Relaxed structures: AgAl with Au on 2 of 10 Ag sites and Ga on 2 of 10 Al sites

The cell and atoms relaxed within their starting symmetry. The learned potential PET-MAD chose the sites of any additives.

The crystal (Ag8Al8Au2Ga2), relaxed in r2SCAN:
20
Lattice="5.1011 0.005 0.0011 2.5578 7.3736 0.007 1.7051 2.9577 8.8474" pbc="T T T"
Al 0.883 1.474 1.118
Al 3.378 2.959 1.111
Al 5.943 4.446 1.104
Al 3.385 5.895 1.099
Al 5.976 7.364 1.112
Au 5.089 2.96 3.121
Ag 2.534 4.434 3.248
Ag 2.555 1.45 3.268
Ag 5.097 5.927 3.268
Ag 7.684 7.367 3.263
Ag 1.676 2.967 5.574
Ag 4.253 4.413 5.576
Ag 6.823 5.908 5.598
Ag 6.824 8.877 5.571
Au 4.279 7.376 5.729
Al 3.404 5.904 7.746
Al 5.963 7.389 7.749
Al 8.499 8.856 7.734
Ga 3.416 2.933 7.771
Ga 5.979 4.465 7.795
